Relaxed crystal structures

AlMoReO8 (P3m1), relaxed in LDA:
{"group": "P3m1", "cell": {"a": 5.473, "c": 5.924}, "sites": [["Al", "1a", 0, 0, 0], ["Mo", "1b", "1/3", "2/3", 0.2688], ["O", "1b", "1/3", "2/3", 0.5591], ["O", "3d", 0.1592, 0.8408, 0.1656], ["Re", "1c", "2/3", "1/3", 0.7055], ["O", "1c", "2/3", "1/3", 0.4189], ["O", "3d", 0.8393, 0.1607, 0.8012]]}

AlWReO8 (P2/m), relaxed in r2SCAN:
{"group": "P2/m", "cell": {"a": 9.575, "b": 5.51, "c": 6.162, "beta": 88.85}, "sites": [["Al", "1a", 0, 0, 0], ["Al", "1e", 0.5, 0.5, 0], ["W", "2m", 0.3261, 0, 0.2656], ["Re", "2n", 0.8285, 0.5, 0.282], ["O", "2m", 0.3225, 0, 0.5475], ["O", "2n", 0.8372, 0.5, 0.5575], ["O", "2m", 0.1493, 0, 0.1731], ["O", "4o", 0.4124, 0.2646, 0.166], ["O", "2n", 0.6568, 0.5, 0.2024], ["O", "4o", 0.914, 0.2463, 0.1786]]}

AlMoReO8 (P-1), relaxed in r2SCAN:
{"group": "P-1", "cell": {"a": 9.554, "b": 5.363, "c": 6.178, "alpha": 95.38, "beta": 87.76, "gamma": 88.04}, "sites": [["Al", "1a", 0, 0, 0], ["Al", "1e", 0.5, 0.5, 0], ["Mo", "2i", 0.329, 0.0254, 0.2669], ["Re", "2i", 0.8285, 0.5569, 0.2847], ["O", "2i", 0.3048, 0.0998, 0.5483], ["O", "2i", 0.8311, 0.4918, 0.5495], ["O", "2i", 0.166, 0.0306, 0.1398], ["O", "2i", 0.4383, 0.2417, 0.154], ["O", "2i", 0.4124, 0.7269, 0.2134], ["O", "2i", 0.6685, 0.5105, 0.1637], ["O", "2i", 0.9287, 0.3062, 0.1522], ["O", "2i", 0.9291, 0.8112, 0.2235]]}

AlMoReO8 (P21/m), relaxed in r2SCAN:
{"group": "P2_1/m", "cell": {"a": 9.286, "b": 5.588, "c": 6.155, "beta": 96.04}, "sites": [["Al", "2e", 0.245, 0.25, 0.9783], ["Mo", "2e", 0.1082, 0.75, 0.2662], ["Re", "2e", 0.6005, 0.25, 0.2907], ["O", "2e", 0.1594, 0.75, 0.5471], ["O", "2e", 0.5762, 0.25, 0.5622], ["O", "2e", 0.9173, 0.75, 0.2233], ["O", "4f", 0.1742, 0.0092, 0.1444], ["O", "2e", 0.4234, 0.25, 0.1659], ["O", "4f", 0.6665, 0.9831, 0.1929]]}

AlMoReO8 (Cm), relaxed in r2SCAN:
{"group": "Cm", "cell": {"a": 9.288, "b": 5.603, "c": 5.983, "beta": 95.58}, "sites": [["Al", "2a", 0.004, 0, 0], ["Mo", "2a", 0.3533, 0, 0.2714], ["Re", "2a", 0.6496, 0, 0.7024], ["O", "2a", 0.3944, 0, 0.5631], ["O", "2a", 0.1639, 0, 0.2065], ["O", "4b", 0.4198, 0.2591, 0.1492], ["O", "2a", 0.6517, 0, 0.4173], ["O", "2a", 0.8335, 0, 0.7893], ["O", "4b", 0.59, 0.2663, 0.8145]]}
